Relaxed structures from a DFT study of the fcc Cu(111) / Al-terminated Cmmm Al2Ti(001) junction

They can include metastable forms and reference structures, such as a clean host or a free molecule. Learned potentials proposed many of the starting structures, and made any amorphous part.

The stack (Al44Cu90Ti16), relaxed in r2SCAN under constraints:
150
Lattice="8.5898 0 0 -2.3411 11.3006 0 0 0 32" pbc="T T F"
Cu 0.771 1.156 6.5
Cu 5.066 1.156 6.5
Cu 2.897 2.412 6.5
Cu 7.192 2.412 6.5
Cu 0.728 3.667 6.5
Cu 5.023 3.667 6.5
Cu 2.854 4.923 6.5
Cu 7.149 4.923 6.5
Cu 0.685 6.178 6.5
Cu 4.98 6.178 6.5
Cu -1.484 7.434 6.5
Cu 2.811 7.434 6.5
Cu 0.642 8.69 6.5
Cu 4.937 8.69 6.5
Cu -1.527 9.945 6.5
Cu 2.768 9.945 6.5
Cu 0.599 11.201 6.5
Cu 4.894 11.201 6.5
Cu 3.619 1.176 8.583
Cu 7.914 1.176 8.583
Cu 1.45 2.431 8.583
Cu 5.745 2.431 8.583
Cu -0.719 3.687 8.583
Cu 3.576 3.687 8.583
Cu 1.407 4.943 8.583
Cu 5.702 4.943 8.583
Cu -0.762 6.198 8.583
Cu 3.533 6.198 8.583
Cu 1.364 7.454 8.583
Cu 5.659 7.454 8.583
Cu -0.805 8.71 8.583
Cu 3.49 8.71 8.583
Cu 1.321 9.965 8.583
Cu 5.616 9.965 8.583
Cu -0.848 11.221 8.583
Cu 3.447 11.221 8.583
Cu 2.172 1.205 10.636
Cu 2.126 3.718 10.639
Cu -0.041 4.966 10.64
Cu 2.101 6.218 10.648
Cu 6.372 6.218 10.645
Cu -0.088 7.482 10.633
Cu 6.322 8.736 10.65
Cu -0.129 9.991 10.641
Cu 6.467 1.185 10.672
Cu 4.314 2.447 10.692
Cu -0.001 2.457 10.651
Cu 6.411 3.694 10.66
Cu 4.272 4.952 10.715
Cu 4.224 7.463 10.7
Cu 2.048 8.726 10.663
Cu 4.172 9.971 10.678
Cu -2.301 11.245 10.652
Cu 2.011 11.241 10.667
Cu 0.716 1.228 12.713
Cu 2.845 2.5 12.687
Cu 7.129 2.462 12.733
Cu 0.669 3.741 12.73
Cu 2.807 4.985 12.74
Cu 7.076 4.967 12.672
Cu 0.639 6.255 12.68
Cu 7.027 7.504 12.68
Cu 0.583 8.762 12.709
Cu -1.599 10.011 12.709
Cu 0.546 11.275 12.688
Cu 5.041 1.209 12.821
Cu 2.77 7.495 12.752
Cu 4.881 8.734 12.834
Cu 2.724 10.004 12.769
Cu 4.837 11.24 12.766
Cu 4.998 3.707 12.918
Cu 4.955 6.212 12.874
Cu -0.85 6.234 14.627
Cu 3.505 1.284 14.724
Cu 7.775 3.758 14.743
Cu -0.888 8.731 14.738
Cu 7.853 1.257 14.772
Cu 1.37 2.482 14.81
Cu 1.291 5.05 14.826
Cu 3.427 6.257 14.846
Cu 1.261 7.557 14.811
Cu 1.224 10.078 14.793
Cu -0.921 11.255 14.766
Cu 3.463 3.759 14.859
Cu 3.377 8.759 14.937
Cu 5.579 10.052 14.908
Cu 5.587 7.549 15.044
Cu 3.382 11.245 15.027
Cu 5.66 2.448 15.286
Cu 5.656 5.032 15.274
Al 4.233 0.829 16.949
Al 1.496 3.749 16.921
Al -1.315 6.672 16.909
Al 1.273 0.984 16.981
Al 1.677 6.522 16.999
Al 1.731 9.262 17.024
Al 4.575 9.365 17.013
Al -1.138 9.544 16.995
Al 7.059 0.905 17.055
Al 7.123 3.694 17.079
Al 4.382 3.769 17.126
Al 4.437 6.537 17.088
Al 2.827 2.318 18.926
Al 0.102 5.162 18.895
Al 5.962 7.999 18.949
Ti 0.048 2.409 19.023
Ti 2.879 5.071 19.043
Ti 5.923 5.238 19.046
Ti 0.141 7.908 18.989
Al 3.215 10.778 18.956
Ti 6.004 10.751 19.038
Ti 0.438 10.878 18.996
Ti 5.613 2.234 19.05
Ti 3.172 8.03 19.053
Al 1.283 0.866 20.976
Al 4.188 0.908 20.956
Al 7.115 0.966 20.985
Al 1.461 3.74 20.954
Al 7.141 3.692 20.98
Al 4.385 3.786 20.983
Al 4.41 6.512 20.986
Al -1.255 6.57 20.951
Al 1.643 6.616 20.978
Al 1.664 9.338 20.975
Al -1.079 9.445 20.972
Al 4.591 9.391 20.963
Ti 5.595 2.239 22.93
Al 2.832 2.328 22.93
Ti 0.069 2.417 22.93
Ti 2.862 5.064 22.93
Al 0.099 5.153 22.93
Ti 5.926 5.243 22.93
Ti 0.13 7.889 22.93
Al 5.956 7.978 22.93
Ti 3.193 8.068 22.93
Ti 5.987 10.714 22.93
Al 3.224 10.804 22.93
Ti 0.46 10.893 22.93
Al 1.278 0.862 24.909
Al 4.198 0.915 24.909
Al 7.119 0.969 24.909
Al 1.466 3.741 24.909
Al 7.135 3.687 24.909
Al 4.386 3.794 24.909
Al 4.402 6.512 24.909
Al -1.267 6.566 24.909
Al 1.654 6.619 24.909
Al 1.669 9.337 24.909
Al -1.079 9.445 24.909
Al 4.59 9.391 24.909

The stack (Al44Cu90Ti16), relaxed in r2SCAN under constraints:
150
Lattice="8.5898 0 0 -2.3411 11.3006 0 0 0 32" pbc="T T F"
Cu 0.771 1.156 6.5
Cu 5.066 1.156 6.5
Cu 2.897 2.412 6.5
Cu 7.192 2.412 6.5
Cu 0.728 3.667 6.5
Cu 5.023 3.667 6.5
Cu 2.854 4.923 6.5
Cu 7.149 4.923 6.5
Cu 0.685 6.178 6.5
Cu 4.98 6.178 6.5
Cu -1.484 7.434 6.5
Cu 2.811 7.434 6.5
Cu 0.642 8.69 6.5
Cu 4.937 8.69 6.5
Cu -1.527 9.945 6.5
Cu 2.768 9.945 6.5
Cu 0.599 11.201 6.5
Cu 4.894 11.201 6.5
Cu 3.619 1.176 8.583
Cu 7.914 1.176 8.583
Cu 1.45 2.431 8.583
Cu 5.745 2.431 8.583
Cu -0.719 3.687 8.583
Cu 3.576 3.687 8.583
Cu 1.407 4.943 8.583
Cu 5.702 4.943 8.583
Cu -0.762 6.198 8.583
Cu 3.533 6.198 8.583
Cu 1.364 7.454 8.583
Cu 5.659 7.454 8.583
Cu -0.805 8.71 8.583
Cu 3.49 8.71 8.583
Cu 1.321 9.965 8.583
Cu 5.616 9.965 8.583
Cu -0.848 11.221 8.583
Cu 3.447 11.221 8.583
Cu 2.163 1.196 10.64
Cu 4.296 2.448 10.649
Cu 2.118 3.705 10.639
Cu 2.077 6.221 10.632
Cu 2.028 8.738 10.631
Cu 2.001 11.242 10.642
Cu 6.478 1.184 10.701
Cu -0.015 2.445 10.655
Cu 6.428 3.688 10.69
Cu -0.055 4.957 10.653
Cu 4.256 4.961 10.652
Cu 6.384 6.203 10.686
Cu -0.096 7.475 10.655
Cu 4.22 7.467 10.669
Cu 6.326 8.709 10.675
Cu -0.138 9.982 10.651
Cu 4.177 9.974 10.701
Cu -2.306 11.227 10.654
Cu 0.691 1.201 12.691
Cu 5.012 1.215 12.721
Cu 2.832 2.475 12.715
Cu 0.642 3.716 12.702
Cu 4.964 3.723 12.73
Cu 2.787 4.98 12.685
Cu 0.606 6.233 12.7
Cu 2.741 7.511 12.663
Cu 0.565 8.751 12.735
Cu -1.605 9.975 12.717
Cu 2.698 10.008 12.71
Cu 0.534 11.265 12.703
Cu 7.091 4.946 12.819
Cu 4.938 6.227 12.77
Cu 7.038 7.471 12.794
Cu 7.145 2.446 12.875
Cu 4.894 8.729 12.853
Cu 4.863 11.231 12.867
Cu 1.347 2.456 14.709
Cu 1.325 4.958 14.726
Cu 3.412 6.298 14.703
Cu -0.954 11.255 14.688
Cu 3.504 1.247 14.811
Cu 5.607 2.487 14.841
Cu 3.471 3.781 14.817
Cu 1.282 7.457 14.758
Cu -0.886 8.779 14.834
Cu 3.357 8.778 14.786
Cu 1.204 10.026 14.825
Cu 3.32 11.279 14.794
Cu 5.601 4.965 14.927
Cu -0.828 6.266 14.882
Cu 7.816 1.236 15.149
Cu -0.777 3.775 15.101
Cu 5.548 7.454 15.098
Cu 5.514 9.982 15.292
Al 3.922 5.525 16.9
Al 1.134 8.544 16.904
Al 0.719 0.038 16.98
Al 3.682 0.004 16.996
Al 3.729 2.705 17.003
Al 6.619 2.774 17.027
Al 0.864 2.908 17.034
Al 0.924 5.708 16.985
Al 6.755 5.641 17.058
Al 6.826 8.412 17.088
Al 4.093 8.468 17.07
Al 4.143 11.256 17.095
Al 5.232 4.199 18.946
Al 2.508 7.043 18.883
Al -0.215 9.885 18.924
Ti 2.162 1.329 19.01
Al 7.979 1.405 18.973
Ti 5.192 1.455 19.045
Ti -0.565 4.168 19.047
Ti 2.453 4.298 18.986
Ti 5.283 6.948 19.036
Ti -0.267 7.133 19.028
Ti 2.562 9.793 19.022
Ti 5.593 9.938 19.057
Al 3.859 5.627 20.948
Al 3.664 0.032 20.977
Al 3.681 2.756 20.974
Al 6.602 2.808 20.964
Al 0.937 2.862 20.976
Al 0.961 5.585 20.974
Al 6.787 5.682 20.983
Al 6.816 8.403 20.982
Al 1.147 8.455 20.95
Al 4.055 8.498 20.978
Al 4.08 11.225 20.986
Al -1.582 11.283 20.959
Ti 2.142 1.301 22.929
Al 7.969 1.391 22.929
Ti 5.206 1.48 22.929
Ti -0.59 4.126 22.929
Al 5.236 4.216 22.929
Ti 2.473 4.305 22.929
Al 2.504 7.041 22.929
Ti 5.267 6.951 22.929
Ti -0.26 7.13 22.929
Ti 2.534 9.777 22.929
Al -0.229 9.866 22.929
Ti 5.597 9.955 22.929
Al 3.666 0.032 24.907
Al 3.682 2.749 24.907
Al 6.603 2.803 24.907
Al 0.934 2.857 24.907
Al 0.949 5.575 24.907
Al 3.87 5.628 24.907
Al 6.791 5.682 24.907
Al 6.806 8.4 24.907
Al 1.137 8.453 24.907
Al 4.058 8.507 24.907
Al 4.074 11.225 24.907
Al -1.595 11.279 24.907

The stack (Al44Cu90Ti16), relaxed in r2SCAN under constraints:
150
Lattice="8.5898 0 0 -2.3411 11.3006 0 0 0 32" pbc="T T F"
Cu 0.771 1.156 6.5
Cu 5.066 1.156 6.5
Cu 2.897 2.412 6.5
Cu 7.192 2.412 6.5
Cu 0.728 3.667 6.5
Cu 5.023 3.667 6.5
Cu 2.854 4.923 6.5
Cu 7.149 4.923 6.5
Cu 0.685 6.178 6.5
Cu 4.98 6.178 6.5
Cu -1.484 7.434 6.5
Cu 2.811 7.434 6.5
Cu 0.642 8.69 6.5
Cu 4.937 8.69 6.5
Cu -1.527 9.945 6.5
Cu 2.768 9.945 6.5
Cu 0.599 11.201 6.5
Cu 4.894 11.201 6.5
Cu 3.619 1.176 8.583
Cu 7.914 1.176 8.583
Cu 1.45 2.431 8.583
Cu 5.745 2.431 8.583
Cu -0.719 3.687 8.583
Cu 3.576 3.687 8.583
Cu 1.407 4.943 8.583
Cu 5.702 4.943 8.583
Cu -0.762 6.198 8.583
Cu 3.533 6.198 8.583
Cu 1.364 7.454 8.583
Cu 5.659 7.454 8.583
Cu -0.805 8.71 8.583
Cu 3.49 8.71 8.583
Cu 1.321 9.965 8.583
Cu 5.616 9.965 8.583
Cu -0.848 11.221 8.583
Cu 3.447 11.221 8.583
Cu 2.177 1.199 10.637
Cu -0.003 2.453 10.641
Cu 2.132 3.708 10.633
Cu -0.048 4.96 10.639
Cu 2.093 6.221 10.626
Cu -0.087 7.483 10.642
Cu 2.047 8.739 10.641
Cu -0.125 9.985 10.637
Cu -2.306 11.241 10.642
Cu 6.471 1.189 10.683
Cu 4.311 2.458 10.668
Cu 6.42 3.703 10.673
Cu 4.272 4.964 10.685
Cu 6.377 6.218 10.672
Cu 4.23 7.473 10.695
Cu 6.327 8.724 10.657
Cu 4.178 9.974 10.703
Cu 2.009 11.246 10.658
Cu 0.718 1.21 12.683
Cu 2.859 2.475 12.712
Cu 0.678 3.722 12.706
Cu 2.818 4.982 12.691
Cu 7.084 4.983 12.742
Cu 0.623 6.23 12.684
Cu -1.546 7.496 12.729
Cu 2.766 7.515 12.686
Cu 0.591 8.747 12.733
Cu -1.585 9.984 12.677
Cu 2.718 10.018 12.749
Cu 0.546 11.259 12.715
Cu 5.016 1.238 12.775
Cu 7.131 2.471 12.762
Cu 4.973 3.744 12.834
Cu 4.814 11.265 12.812
Cu 4.9 6.261 12.865
Cu 4.856 8.764 12.907
Cu 2.109 6.249 14.648
Cu 2.148 3.752 14.744
Cu -2.241 11.199 14.711
Cu 2.183 1.233 14.768
Cu 0.037 2.402 14.791
Cu -0.001 4.926 14.804
Cu 6.429 6.225 14.833
Cu -0.031 7.437 14.822
Cu 2.071 8.725 14.769
Cu 6.393 8.724 14.843
Cu -0.11 10.009 14.807
Cu 1.998 11.228 14.795
Cu 4.275 2.432 14.93
Cu 6.479 3.722 14.921
Cu 6.475 1.235 15.016
Cu 4.271 4.934 15.055
Cu 4.207 7.453 15.283
Cu 4.203 10.035 15.271
Al 8.01 0.386 16.934
Al 2.635 5.843 16.92
Al -0.167 8.753 16.914
Al 2.394 0.22 16.976
Al 2.462 2.967 16.999
Al 5.327 3.137 17.011
Al -0.409 3.252 17.014
Al -0.355 5.987 16.989
Al 5.186 0.295 17.056
Al 5.465 5.965 17.083
Al 5.519 8.737 17.115
Al 2.782 8.812 17.085
Al 6.694 1.73 18.949
Al 3.947 4.509 18.948
Al 1.216 7.346 18.895
Al -1.509 10.189 18.911
Ti 0.88 1.63 18.986
Ti 3.904 1.757 19.035
Ti 6.737 4.477 19.044
Ti 1.176 4.6 18.986
Ti 3.989 7.271 19.044
Ti 7.03 7.436 19.033
Ti 1.269 10.099 19.021
Ti 4.299 10.274 19.044
Al 8.063 0.299 20.946
Al 2.574 5.938 20.945
Al -0.144 8.768 20.946
Al 5.136 0.242 20.978
Al 2.376 0.341 20.968
Al 2.397 3.063 20.965
Al 5.319 3.117 20.956
Al -0.345 3.171 20.967
Al -0.325 5.892 20.97
Al 5.5 5.996 20.979
Al 5.526 8.723 20.974
Al 2.768 8.817 20.973
Ti 0.859 1.616 22.92
Al 6.686 1.705 22.92
Ti 3.922 1.795 22.92
Ti 6.716 4.441 22.92
Al 3.953 4.531 22.92
Ti 1.19 4.62 22.92
Ti 3.983 7.266 22.92
Ti -1.543 7.445 22.92
Al 1.22 7.356 22.92
Ti 1.251 10.092 22.92
Al -1.512 10.181 22.92
Ti 4.314 10.27 22.92
Al 5.131 0.239 24.899
Al 2.383 0.347 24.899
Al 8.052 0.293 24.899
Al 2.399 3.064 24.899
Al 5.319 3.118 24.899
Al -0.35 3.172 24.899
Al -0.334 5.89 24.899
Al 2.587 5.943 24.899
Al 5.507 5.997 24.899
Al 5.523 8.715 24.899
Al -0.146 8.768 24.899
Al 2.775 8.822 24.899

The stack (Al44Cu89Ti16), relaxed in r2SCAN under constraints:
149
Lattice="8.5898 0 0 -2.3411 11.3006 0 0 0 32" pbc="T T F"
Cu 0.771 1.156 6.5
Cu 5.066 1.156 6.5
Cu 2.897 2.412 6.5
Cu 7.192 2.412 6.5
Cu 0.728 3.667 6.5
Cu 5.023 3.667 6.5
Cu 2.854 4.923 6.5
Cu 7.149 4.923 6.5
Cu 0.685 6.178 6.5
Cu 4.98 6.178 6.5
Cu -1.484 7.434 6.5
Cu 2.811 7.434 6.5
Cu 0.642 8.69 6.5
Cu 4.937 8.69 6.5
Cu -1.527 9.945 6.5
Cu 2.768 9.945 6.5
Cu 0.599 11.201 6.5
Cu 4.894 11.201 6.5
Cu 3.619 1.176 8.583
Cu 7.914 1.176 8.583
Cu 1.45 2.431 8.583
Cu 5.745 2.431 8.583
Cu -0.719 3.687 8.583
Cu 3.576 3.687 8.583
Cu 1.407 4.943 8.583
Cu 5.702 4.943 8.583
Cu -0.762 6.198 8.583
Cu 3.533 6.198 8.583
Cu 1.364 7.454 8.583
Cu 5.659 7.454 8.583
Cu -0.805 8.71 8.583
Cu 3.49 8.71 8.583
Cu 1.321 9.965 8.583
Cu 5.616 9.965 8.583
Cu -0.848 11.221 8.583
Cu 3.447 11.221 8.583
Cu 6.45 1.19 10.637
Cu 0.013 2.452 10.647
Cu 6.423 3.707 10.629
Cu -0.028 4.965 10.639
Cu 6.377 6.225 10.633
Cu -0.08 7.474 10.638
Cu 4.15 9.986 10.642
Cu 2.175 1.191 10.664
Cu 4.3 2.438 10.67
Cu 2.146 3.706 10.664
Cu 4.255 4.964 10.661
Cu 2.102 6.215 10.689
Cu 4.199 7.481 10.654
Cu 2.038 8.719 10.696
Cu 6.331 8.744 10.668
Cu -0.132 9.982 10.679
Cu -2.295 11.24 10.669
Cu 1.988 11.23 10.691
Cu 0.735 1.218 12.744
Cu 7.129 2.457 12.661
Cu 0.707 3.727 12.716
Cu 4.979 3.715 12.713
Cu 7.112 4.995 12.667
Cu 0.65 6.251 12.715
Cu 4.918 6.261 12.702
Cu -1.524 7.51 12.699
Cu 4.86 8.788 12.711
Cu 4.819 11.234 12.69
Cu 5.009 1.187 12.799
Cu 2.851 2.464 12.764
Cu 2.826 4.982 12.812
Cu 0.572 8.745 12.76
Cu -1.614 10.021 12.823
Cu 2.709 9.984 12.806
Cu 0.52 11.253 12.783
Cu 2.78 7.495 12.855
Cu 7.825 1.15 14.654
Cu 7.799 3.708 14.685
Cu 5.678 5.047 14.693
Cu 5.631 7.604 14.659
Cu 5.725 2.506 14.823
Cu 1.307 5.048 14.838
Cu -0.83 6.253 14.791
Cu 1.259 10.02 14.825
Cu 3.547 1.21 14.881
Cu 1.354 2.538 14.948
Cu 3.578 3.689 14.882
Cu 1.316 7.529 14.874
Cu -0.918 8.817 14.919
Cu 3.448 11.235 14.926
Cu 1.333 -0.001 15.007
Cu 3.534 6.198 15.037
Cu 3.542 8.759 15.048
Al 5.543 10.065 16.363
Al 5.084 1.516 16.914
Al 8.054 1.734 16.921
Al 5.255 4.318 16.944
Al 2.404 4.404 16.912
Al -0.469 4.513 16.927
Al 5.325 7.103 16.94
Al -0.286 7.298 16.902
Al 2.258 1.531 17.027
Al 2.549 7.287 17.043
Al 2.607 10.03 16.991
Al -0.126 10.083 16.985
Al 6.528 0.16 18.789
Al -1.72 8.663 18.787
Ti 0.667 0.098 18.898
Ti 6.554 2.923 18.939
Al 3.763 2.983 18.885
Ti 0.973 3.086 18.949
Al 1.035 5.834 18.883
Ti 6.838 5.899 18.939
Ti 4.14 8.725 18.91
Ti 3.727 0.235 18.976
Ti 3.825 5.735 18.958
Ti 1.077 8.582 18.977
Al 5.527 10.062 20.849
Al 2.208 1.534 20.893
Al 5.15 1.574 20.87
Al 8.051 1.632 20.884
Al -0.519 4.363 20.895
Al 2.399 4.41 20.878
Al 5.321 4.457 20.896
Al -0.348 7.246 20.871
Al 5.342 7.189 20.885
Al 2.593 7.287 20.896
Al 2.621 10.004 20.893
Al -0.16 10.118 20.892
Ti 0.673 0.084 22.842
Al 6.5 0.173 22.842
Ti 3.736 0.262 22.842
Ti 6.53 2.909 22.842
Al 3.767 2.998 22.842
Ti 1.004 3.087 22.842
Ti 3.798 5.734 22.842
Al 1.034 5.823 22.842
Ti 6.861 5.913 22.842
Al -1.698 8.648 22.842
Ti 1.065 8.559 22.842
Ti 4.128 8.738 22.842
Al 2.213 1.532 24.821
Al 5.133 1.585 24.821
Al 8.054 1.639 24.821
Al -0.52 4.357 24.821
Al 2.401 4.411 24.821
Al 5.321 4.464 24.821
Al -0.332 7.236 24.821
Al 5.337 7.182 24.821
Al 2.589 7.289 24.821
Al 2.604 10.007 24.821
Al -0.144 10.115 24.821
Al 5.525 10.061 24.821

The stack (Al44Cu88Ti16), relaxed in r2SCAN under constraints:
148
Lattice="8.5898 0 0 -2.3411 11.3006 0 0 0 32" pbc="T T F"
Cu 0.771 1.156 6.5
Cu 5.066 1.156 6.5
Cu 2.897 2.412 6.5
Cu 7.192 2.412 6.5
Cu 0.728 3.667 6.5
Cu 5.023 3.667 6.5
Cu 2.854 4.923 6.5
Cu 7.149 4.923 6.5
Cu 0.685 6.178 6.5
Cu 4.98 6.178 6.5
Cu -1.484 7.434 6.5
Cu 2.811 7.434 6.5
Cu 0.642 8.69 6.5
Cu 4.937 8.69 6.5
Cu -1.527 9.945 6.5
Cu 2.768 9.945 6.5
Cu 0.599 11.201 6.5
Cu 4.894 11.201 6.5
Cu 3.619 1.176 8.583
Cu 7.914 1.176 8.583
Cu 1.45 2.431 8.583
Cu 5.745 2.431 8.583
Cu -0.719 3.687 8.583
Cu 3.576 3.687 8.583
Cu 1.407 4.943 8.583
Cu 5.702 4.943 8.583
Cu -0.762 6.198 8.583
Cu 3.533 6.198 8.583
Cu 1.364 7.454 8.583
Cu 5.659 7.454 8.583
Cu -0.805 8.71 8.583
Cu 3.49 8.71 8.583
Cu 1.321 9.965 8.583
Cu 5.616 9.965 8.583
Cu -0.848 11.221 8.583
Cu 3.447 11.221 8.583
Cu 2.097 6.219 10.644
Cu 6.375 6.202 10.627
Cu -0.074 7.477 10.627
Cu 6.33 8.733 10.623
Cu -0.126 9.987 10.626
Cu 2.159 1.193 10.66
Cu 6.451 1.209 10.665
Cu 4.273 2.442 10.69
Cu -0.007 2.46 10.703
Cu 2.113 3.703 10.666
Cu 6.4 3.686 10.663
Cu 4.247 4.942 10.67
Cu -0.04 4.956 10.663
Cu 4.216 7.467 10.665
Cu 2.061 8.728 10.671
Cu 4.16 9.997 10.661
Cu 1.999 11.237 10.684
Cu -2.308 11.257 10.655
Cu -1.538 7.488 12.635
Cu 7.162 0.011 12.728
Cu 7.074 4.927 12.682
Cu 2.78 4.974 12.734
Cu 0.653 6.239 12.692
Cu 4.938 6.198 12.73
Cu 0.605 8.763 12.685
Cu 4.878 8.763 12.707
Cu -1.577 10.021 12.669
Cu 0.533 11.263 12.729
Cu 0.683 1.232 12.792
Cu 5.015 1.216 12.806
Cu 2.78 2.466 12.759
Cu 7.147 2.471 12.801
Cu 0.649 3.744 12.843
Cu 4.948 3.685 12.821
Cu 2.777 7.484 12.773
Cu 2.731 10.009 12.819
Cu -0.854 6.182 14.605
Cu 5.624 7.529 14.715
Cu -0.892 8.742 14.693
Cu 5.582 10.102 14.673
Cu 1.369 0.02 14.843
Cu 3.537 1.262 14.787
Cu 3.413 3.711 14.819
Cu 3.519 6.176 14.83
Cu 1.238 7.56 14.818
Cu 1.232 10.056 14.848
Cu 5.707 4.96 14.872
Cu 3.462 8.69 14.942
Cu 5.872 2.453 14.962
Cu 1.253 5.051 14.957
Cu 3.459 11.243 14.978
Cu 1.004 2.512 15.059
Al 7.759 1.02 16.375
Al -0.79 4.005 16.467
Al -0.43 9.661 16.836
Al 4.822 1.075 16.938
Al 2.1 1.15 16.913
Al 4.893 3.863 16.851
Al 5.102 6.675 16.909
Al -0.616 6.837 16.855
Al 2.276 6.753 16.861
Al 5.18 9.427 16.897
Al 2.088 3.897 16.957
Al 2.415 9.629 16.985
Al 6.372 2.504 18.7
Al -1.861 11.009 18.723
Ti 0.489 2.459 18.762
Ti 6.427 5.24 18.833
Al 3.614 5.327 18.828
Al 0.888 8.17 18.808
Ti 3.567 2.582 18.897
Ti 0.803 5.413 18.857
Ti 3.673 8.079 18.905
Ti 6.702 8.229 18.868
Ti 0.931 10.921 18.911
Ti 3.996 11.066 18.851
Al 4.808 1.048 20.816
Al 7.722 1.11 20.767
Al 2.02 1.163 20.805
Al 2.045 3.872 20.809
Al 5.002 3.913 20.789
Al -0.695 3.963 20.797
Al -0.672 6.692 20.814
Al 2.239 6.743 20.8
Al 5.175 6.788 20.816
Al 5.195 9.525 20.812
Al -0.499 9.583 20.796
Al 2.44 9.627 20.824
Ti 0.518 2.42 22.762
Al 6.344 2.51 22.762
Ti 3.581 2.599 22.762
Ti 6.375 5.245 22.762
Al 3.612 5.335 22.762
Ti 0.848 5.424 22.762
Ti 3.642 8.071 22.762
Al 0.879 8.16 22.762
Ti 6.705 8.249 22.762
Ti 0.909 10.896 22.762
Al -1.854 10.985 22.762
Ti 3.973 11.074 22.762
Al 4.79 1.043 24.741
Al 7.711 1.097 24.741
Al 2.042 1.151 24.741
Al 2.057 3.869 24.741
Al 4.978 3.922 24.741
Al -0.691 3.976 24.741
Al -0.675 6.694 24.741
Al 2.245 6.747 24.741
Al 5.166 6.801 24.741
Al 5.182 9.519 24.741
Al -0.487 9.573 24.741
Al 2.433 9.626 24.741

The stack (Al44Cu85Ti16), relaxed in r2SCAN under constraints:
145
Lattice="8.5898 0 0 -2.3411 11.3006 0 0 0 32" pbc="T T F"
Cu 0.771 1.156 6.5
Cu 5.066 1.156 6.5
Cu 2.897 2.412 6.5
Cu 7.192 2.412 6.5
Cu 0.728 3.667 6.5
Cu 5.023 3.667 6.5
Cu 2.854 4.923 6.5
Cu 7.149 4.923 6.5
Cu 0.685 6.178 6.5
Cu 4.98 6.178 6.5
Cu -1.484 7.434 6.5
Cu 2.811 7.434 6.5
Cu 0.642 8.69 6.5
Cu 4.937 8.69 6.5
Cu -1.527 9.945 6.5
Cu 2.768 9.945 6.5
Cu 0.599 11.201 6.5
Cu 4.894 11.201 6.5
Cu 3.619 1.176 8.583
Cu 7.914 1.176 8.583
Cu 1.45 2.431 8.583
Cu 5.745 2.431 8.583
Cu -0.719 3.687 8.583
Cu 3.576 3.687 8.583
Cu 1.407 4.943 8.583
Cu 5.702 4.943 8.583
Cu -0.762 6.198 8.583
Cu 3.533 6.198 8.583
Cu 1.364 7.454 8.583
Cu 5.659 7.454 8.583
Cu -0.805 8.71 8.583
Cu 3.49 8.71 8.583
Cu 1.321 9.965 8.583
Cu 5.616 9.965 8.583
Cu -0.848 11.221 8.583
Cu 3.447 11.221 8.583
Cu 4.308 2.465 10.638
Cu 2.117 3.707 10.63
Cu 4.271 4.96 10.634
Cu 2.064 6.209 10.589
Cu 4.237 7.486 10.632
Cu 2.008 8.745 10.558
Cu 1.981 11.268 10.592
Cu 2.165 1.202 10.672
Cu 6.477 1.2 10.674
Cu -0.006 2.441 10.718
Cu 6.428 3.711 10.695
Cu -0.034 4.948 10.747
Cu 6.391 6.217 10.653
Cu -0.082 7.454 10.699
Cu 6.329 8.731 10.73
Cu -0.147 9.995 10.688
Cu 4.191 9.986 10.662
Cu -2.297 11.238 10.696
Cu 2.713 7.528 12.493
Cu 2.658 10.007 12.528
Cu 2.81 5.033 12.608
Cu 4.994 1.187 12.675
Cu 2.879 2.525 12.675
Cu 4.94 6.25 12.711
Cu 0.531 8.754 12.742
Cu 7.191 0.017 12.82
Cu 0.755 1.191 12.806
Cu 7.114 2.52 12.849
Cu 4.954 3.715 12.781
Cu 7.08 5.015 12.804
Cu -1.537 7.49 12.769
Cu -1.597 9.993 12.841
Cu 0.554 11.29 12.785
Cu 0.733 3.665 12.854
Cu 0.669 6.207 12.937
Cu 4.774 8.798 13.016
Cu 2.141 8.684 14.533
Cu 3.357 6.568 14.559
Cu 3.254 10.846 14.663
Cu 2.36 1.597 14.803
Cu 2.579 4.228 14.844
Cu 5.741 7.401 14.845
Cu 8.214 1.782 14.93
Cu 5.435 2.047 14.881
Cu -0.218 4.653 14.855
Cu 5.469 4.74 14.924
Cu -0.159 7.49 14.935
Cu -0.003 10.175 14.927
Cu 5.755 10.256 14.975
Al 4.092 8.801 16.249
Al 3.9 0.366 16.37
Al 1.381 6.038 16.402
Al 1.001 0.331 16.539
Al 1.115 3.157 16.452
Al 6.86 3.252 16.532
Al 7.035 6.023 16.472
Al 6.767 0.466 16.573
Al 4.02 3.198 16.566
Al -1.504 8.848 16.562
Al 4.152 5.96 16.684
Al 1.277 8.815 16.702
Al 2.886 10.266 18.444
Ti 5.276 1.718 18.535
Al 2.511 1.78 18.463
Ti -0.266 1.868 18.52
Ti 2.544 4.527 18.533
Al -0.206 4.613 18.456
Ti -0.185 7.34 18.531
Al 5.618 7.45 18.468
Ti 2.85 7.514 18.55
Ti 5.649 10.189 18.497
Ti 5.61 4.686 18.564
Ti 0.103 10.354 18.555
Al 0.943 0.325 20.494
Al 3.873 0.377 20.477
Al 6.789 0.429 20.486
Al 6.817 3.145 20.498
Al 1.138 3.197 20.477
Al 4.057 3.251 20.498
Al 4.075 5.971 20.499
Al 6.999 6.031 20.482
Al 1.323 6.075 20.495
Al 1.334 8.798 20.493
Al -1.419 8.909 20.491
Al 4.26 8.858 20.47
Ti 5.265 1.701 22.452
Al 2.502 1.79 22.452
Ti -0.261 1.88 22.452
Ti 2.533 4.526 22.452
Al -0.231 4.615 22.452
Ti 5.596 4.705 22.452
Ti -0.2 7.351 22.452
Al 5.626 7.441 22.452
Ti 2.863 7.53 22.452
Ti 5.657 10.176 22.452
Al 2.894 10.266 22.452
Ti 0.13 10.355 22.452
Al 0.948 0.324 24.43
Al 3.868 0.378 24.43
Al 6.789 0.431 24.43
Al 6.805 3.149 24.43
Al 1.136 3.203 24.43
Al 4.056 3.257 24.43
Al 4.072 5.974 24.43
Al 6.993 6.028 24.43
Al 1.324 6.082 24.43
Al 1.339 8.799 24.43
Al -1.409 8.907 24.43
Al 4.26 8.853 24.43
